Relaxed surfaces of Sc4PtSi4 (C2/m)

Miller indices refer to the conventional cell with roughly a = 10.0 Å, b = 4.0 Å, c = 16.4 Å, beta = 105.8°. A slab's termination, or an adsorbate's site, needn't be the most stable one. Unless it was free, the lattice is the bulk crystal's, which may come from another functional.

A (20-1) slab (6 Pt, 24 Sc and 24 Si atoms), relaxed in r2SCAN:
54
Lattice="4.0474 0 0 2.0237 15.896 0 0 0 28.0571" pbc="T T F"
Sc 2.024 9.435 7.597
Si 4.047 7.578 7.725
Sc 2.024 13.157 7.755
Sc 4.047 0.944 7.882
Sc 4.047 4.691 7.986
Si 4.047 11.319 8.168
Si 4.047 15.004 8.197
Si 2.024 2.747 8.346
Pt 2.024 6.585 8.513
Pt 4.047 9.336 9.622
Si 4.047 13.137 9.791
Si 2.024 0.87 9.921
Si 2.024 4.571 9.97
Sc 2.024 11.324 10.336
Sc 2.024 14.922 10.43
Sc 4.047 2.68 10.54
Si 2.024 8.41 10.471
Sc 4.047 6.359 10.667
Sc 4.047 9.349 12.43
Si 2.024 7.284 12.572
Sc 4.047 12.997 12.59
Sc 2.024 0.763 12.691
Sc 2.024 4.425 12.785
Si 2.024 11.111 13.159
Si 2.024 14.814 13.205
Si 4.047 2.566 13.313
Pt 4.047 6.447 13.55
Pt 2.024 9.058 14.507
Si 2.024 12.939 14.744
Si 4.047 0.691 14.852
Si 4.047 4.395 14.898
Sc 4.047 11.08 15.272
Sc 4.047 14.742 15.366
Sc 2.024 2.508 15.467
Si 4.047 8.222 15.485
Sc 2.024 6.157 15.627
Sc 2.024 9.146 17.39
Sc 2.024 12.825 17.517
Sc 4.047 0.584 17.627
Si 4.047 7.096 17.586
Sc 4.047 4.181 17.721
Si 4.047 10.934 18.087
Si 4.047 14.635 18.136
Si 2.024 2.368 18.266
Pt 2.024 6.169 18.435
Pt 4.047 8.92 19.544
Si 4.047 12.758 19.711
Si 2.024 0.501 19.86
Si 2.024 4.187 19.889
Sc 2.024 10.814 20.071
Sc 2.024 14.561 20.175
Sc 4.047 2.348 20.302
Si 2.024 7.927 20.332
Sc 4.047 6.07 20.46

A (10-1) slab (6 Pt, 24 Sc and 24 Si atoms, net moment 1.9 μB), relaxed in r2SCAN:
54
Lattice="4.0474 0 0 0 16.8349 0 0 0 28.6719" pbc="T T F"
Si 0 11.011 7.55
Sc 2.024 12.915 7.603
Pt 0 8.703 8.357
Sc 0 5.676 8.466
Si 2.024 7.47 8.591
Si 0 14.55 8.594
Sc 2.024 16.424 8.79
Sc 2.024 10.358 9.407
Si 0 12.303 9.566
Si 0 1.165 9.763
Sc 2.024 3.124 9.895
Si 2.024 5.978 10.542
Sc 2.024 13.882 10.708
Si 0 15.764 10.733
Sc 0 7.951 10.933
Pt 0 4.773 11.064
Sc 2.024 0.483 11.835
Si 0 2.448 11.852
Si 2.024 9.442 12.157
Sc 0 11.407 12.183
Pt 2.024 7.104 12.861
Sc 2.024 3.958 13.065
Si 2.024 12.953 13.288
Sc 0 14.867 13.346
Si 0 5.956 13.454
Sc 0 8.79 14.181
Si 2.024 10.712 14.2
Sc 0 1.481 14.491
Si 2.024 16.395 14.472
Si 0 4.315 15.217
Sc 0 12.239 15.326
Si 2.024 14.153 15.384
Sc 2.024 6.313 15.607
Pt 2.024 3.167 15.811
Si 2.024 0.83 16.514
Sc 0 15.699 16.489
Si 0 7.823 16.82
Sc 2.024 9.788 16.837
Pt 0 5.498 17.608
Sc 0 2.321 17.739
Si 0 11.342 17.939
Sc 2.024 13.225 17.964
Si 2.024 4.293 18.13
Sc 2.024 7.147 18.777
Si 0 9.107 18.909
Si 0 14.803 19.106
Sc 2.024 16.748 19.265
Sc 2.024 10.682 19.882
Si 2.024 2.802 20.081
Si 0 12.556 20.078
Sc 0 4.595 20.206
Pt 0 1.569 20.315
Sc 2.024 14.191 21.069
Si 0 16.095 21.122

A (114) slab (8 Pt, 32 Sc and 32 Si atoms), relaxed in r2SCAN:
72
Lattice="5.3493 0 0 2.1216 22.9911 0 0 0 23.9667" pbc="T T F"
Si 1.403 4.779 7.392
Si 2.754 10.065 7.528
Sc 2.601 7.317 7.679
Si 4.27 15.256 7.655
Si 5.873 20.472 7.793
Sc 4.081 12.536 7.892
Sc 5.045 0.058 7.977
Pt 5.266 2.971 7.998
Sc 5.629 17.731 8.033
Pt 5.25 6.562 8.268
Sc 5.364 9.338 8.292
Si 3.588 4.781 8.413
Si 1.404 11.826 8.392
Sc 2.561 2.16 8.472
Sc 1.554 14.624 8.464
Si 2.939 17.044 8.509
Sc 3.134 19.826 8.592
Si 4.537 22.299 8.602
Si 5.378 1.924 10.047
Si 1.29 7.451 10.096
Sc 1.137 4.652 10.265
Sc 2.63 9.899 10.334
Si 2.813 12.641 10.273
Sc 4.147 15.096 10.447
Si 4.357 17.838 10.412
Pt 3.718 0.246 10.522
Sc 5.686 20.29 10.573
Pt 3.75 3.79 10.738
Sc 3.902 6.659 10.758
Sc 5.427 11.908 10.949
Si 5.22 9.149 11.057
Sc 1.611 17.123 11.095
Sc 3.149 22.354 11.135
Si 1.357 14.357 11.174
Si 2.083 2.095 11.277
Si 2.965 19.586 11.349
Si 5.076 4.727 12.618
Si 5.958 22.217 12.689
Sc 4.893 1.958 12.831
Si 1.336 9.955 12.793
Sc 1.081 7.189 12.872
Si 2.821 15.164 12.909
Sc 2.614 12.404 13.018
Sc 4.139 17.653 13.209
Pt 4.292 20.522 13.229
Pt 2.202 1.075 13.445
Sc 2.356 4.023 13.393
Sc 3.894 9.216 13.519
Si 3.684 6.475 13.555
Sc 5.412 14.413 13.633
Si 5.228 11.672 13.693
Sc 6.904 19.66 13.702
Si 6.752 16.862 13.871
Si 2.663 22.389 13.919
Si 3.505 2.013 15.364
Sc 4.908 4.486 15.374
Si 5.102 7.269 15.458
Sc 1.138 9.689 15.502
Sc 5.481 22.152 15.495
Si 1.288 12.486 15.574
Si 4.454 19.531 15.554
Sc 2.678 14.974 15.675
Pt 2.791 17.75 15.698
Sc 2.413 6.581 15.934
Sc 0.874 1.264 15.989
Pt 2.775 21.342 15.968
Sc 3.961 11.776 16.075
Si 2.169 3.84 16.174
Si 3.771 9.056 16.312
Sc 5.44 16.995 16.288
Si 5.288 14.247 16.439
Si 6.639 19.533 16.575

A (001) slab (2 Pt, 8 Sc and 8 Si atoms, net moment 0.6 μB), relaxed in r2SCAN with the first 6 atoms held:
18
Lattice="4.0474 0 0 2.0237 4.9517 0 0 0 28.9635" pbc="T T F"
Si 4.047 1.714 12.147
Si 4.047 3.865 13.169
Pt 2.024 4.857 13.996
Sc 2.024 2.006 14.189
Si 4.047 1.353 15.984
Sc 4.047 4.183 16.033
Si 2.024 0.694 7.363
Sc 2.024 3.707 7.481
Sc 4.047 1.415 9.25
Si 4.047 4.264 9.309
Sc 2.024 3.591 11.141
Pt 2.024 0.735 11.31
Sc 2.024 1.994 17.846
Si 2.024 4.765 17.865
Si 4.047 1.412 19.718
Sc 4.047 4.223 19.738
Sc 2.024 1.978 21.49
Si 4.047 0.015 21.624
